Relaxed crystal structures

HgSiN2 (Pna21), relaxed in HSE06:
{"group": "Pna2_1", "cell": {"a": 5.416, "b": 6.717, "c": 5.331}, "sites": [["Hg", "4a", 0.067, 0.1263, 0], ["Si", "4a", 0.061, 0.6242, -0.0009], ["N", "4a", 0.0363, 0.577, 0.3203], ["N", "4a", 0.1282, 0.172, 0.4253]]}

CdGeN2 (Pna21), relaxed in HSE06:
{"group": "Pna2_1", "cell": {"a": 5.619, "b": 6.869, "c": 5.416}, "sites": [["Cd", "4a", 0.0804, 0.1235, 0], ["Ge", "4a", 0.0665, 0.6255, 0.0033], ["N", "4a", 0.0478, 0.593, 0.3438], ["N", "4a", 0.1145, 0.1574, 0.4152]]}

HgGeN2 (Pna21), relaxed in HSE06:
{"group": "Pna2_1", "cell": {"a": 5.642, "b": 6.905, "c": 5.504}, "sites": [["Hg", "4a", 0.0717, 0.1261, 0], ["Ge", "4a", 0.065, 0.625, -0.0001], ["N", "4a", 0.046, 0.5893, 0.3343], ["N", "4a", 0.1172, 0.1601, 0.4146]]}
